Relaxed surfaces of TiTe2 (P-3m1)

Miller indices refer to the conventional cell with roughly a = 3.8 Å, c = 6.5 Å. A slab's termination, or an adsorbate's site, needn't be the most stable one. Unless it was free, the lattice is the bulk crystal's, which may come from another functional.

A (0001) slab (4 Te and 2 Ti atoms), relaxed in r2SCAN:
6
Lattice="3.7802 0 0 -1.8901 3.2737 0 0 0 24.7128" pbc="T T F"
Te 1.89 1.091 7.179
Ti 0 0 8.895
Te 0 2.182 10.598
Te 1.89 1.091 14.115
Ti 0 0 15.818
Te 0 2.182 17.533

A (0001) slab with O added as an adsorbate (1 O, 12 Te and 6 Ti atoms), relaxed in r2SCAN with the first 9 atoms held:
19
Lattice="0 6.5475 0 -5.6703 3.2737 0 0 0 24.7128" pbc="T T F"
Te -1.89 1.091 5.929
Te -3.78 4.365 5.929
Te 0 4.365 5.929
Ti 0 0 7.645
Ti -1.89 3.274 7.645
Ti -3.78 6.547 7.645
Te -3.78 2.182 9.348
Te 0 2.182 9.348
Te -1.89 5.456 9.348
Te -1.806 1.043 12.947
Te -3.825 4.329 12.897
Te -5.661 7.695 12.897
Ti -1.906 3.29 14.499
Ti -3.802 6.553 14.499
Ti -0.028 0.016 14.846
Te -3.566 2.059 16.339
Te -2.238 5.222 16.387
Te -5.642 5.875 16.387
O -0.536 0.31 16.518

A (0001) slab with O added as an adsorbate (1 O, 12 Te and 6 Ti atoms), relaxed in r2SCAN with the first 9 atoms held:
19
Lattice="0 6.5475 0 -5.6703 3.2737 0 0 0 24.7128" pbc="T T F"
Te -1.89 1.091 5.929
Te -3.78 4.365 5.929
Te 0 4.365 5.929
Ti 0 0 7.645
Ti -1.89 3.274 7.645
Ti -3.78 6.547 7.645
Te -3.78 2.182 9.348
Te 0 2.182 9.348
Te -1.89 5.456 9.348
Te -3.78 4.427 12.878
Te -5.617 7.608 12.878
Te -1.944 7.608 12.878
Ti 0 0 14.465
Ti -1.89 3.274 14.465
Ti -3.78 6.547 14.845
Te -0.396 1.954 16.349
Te -3.78 2.639 16.349
Te -1.494 5.228 16.349
O -3.78 6.547 16.565

A (0001) slab with O added as an adsorbate (1 O, 12 Te and 6 Ti atoms), relaxed in r2SCAN with the first 9 atoms held:
19
Lattice="0 6.5475 0 -5.6703 3.2737 0 0 0 24.7128" pbc="T T F"
Te -1.89 1.091 5.929
Te -3.78 4.365 5.929
Te 0 4.365 5.929
Ti 0 0 7.645
Ti -1.89 3.274 7.645
Ti -3.78 6.547 7.645
Te -3.78 2.182 9.348
Te 0 2.182 9.348
Te -1.89 5.456 9.348
Te -1.89 1.091 12.611
Te -3.78 4.365 13.268
Te 0 4.365 13.268
Ti -0.303 0.175 14.799
Ti -1.89 2.924 14.799
Ti -3.477 6.722 14.799
O -1.89 1.091 15.426
Te -4.242 2.449 16.641
Te -1.89 4.923 16.641
Te -5.209 5.723 16.641

A (0001) slab with O2H added as an adsorbate (1 H, 2 O, 12 Te and 6 Ti atoms), relaxed in r2SCAN with the first 9 atoms held:
21
Lattice="0 6.5475 0 -5.6703 3.2737 0 0 0 24.7128" pbc="T T F"
Te -1.89 1.091 5.929
Te -3.78 4.365 5.929
Te 0 4.365 5.929
Ti 0 0 7.645
Ti -1.89 3.274 7.645
Ti -3.78 6.547 7.645
Te -3.78 2.182 9.348
Te 0 2.182 9.348
Te -1.89 5.456 9.348
Te -1.835 1.121 12.811
Te -0.005 4.282 12.817
Te -3.843 4.394 12.811
Ti -2.038 3.355 14.506
Ti -0.002 6.38 14.502
Ti -3.642 6.629 14.504
Te -0.008 2.163 15.909
Te -1.897 5.465 16.279
Te -3.783 8.731 16.281
O -0.035 1.919 17.957
O -0.054 3.189 18.62
H -0.999 3.3 18.801

A (0001) slab (12 Te and 6 Ti atoms), relaxed in r2SCAN with the first 9 atoms held:
18
Lattice="0 6.5475 0 -5.6703 3.2737 0 0 0 24.7128" pbc="T T F"
Te -1.89 1.091 5.929
Te -3.78 4.365 5.929
Te 0 4.365 5.929
Ti 0 0 7.645
Ti -1.89 3.274 7.645
Ti -3.78 6.547 7.645
Te -3.78 2.182 9.348
Te 0 2.182 9.348
Te -1.89 5.456 9.348
Te -3.804 4.336 12.883
Te -0.025 4.337 12.883
Te -1.915 7.61 12.883
Ti -1.915 3.244 14.586
Ti -3.806 6.518 14.586
Ti -0.025 6.519 14.586
Te -0.025 2.154 16.299
Te -1.915 5.427 16.3
Te -3.805 8.701 16.3
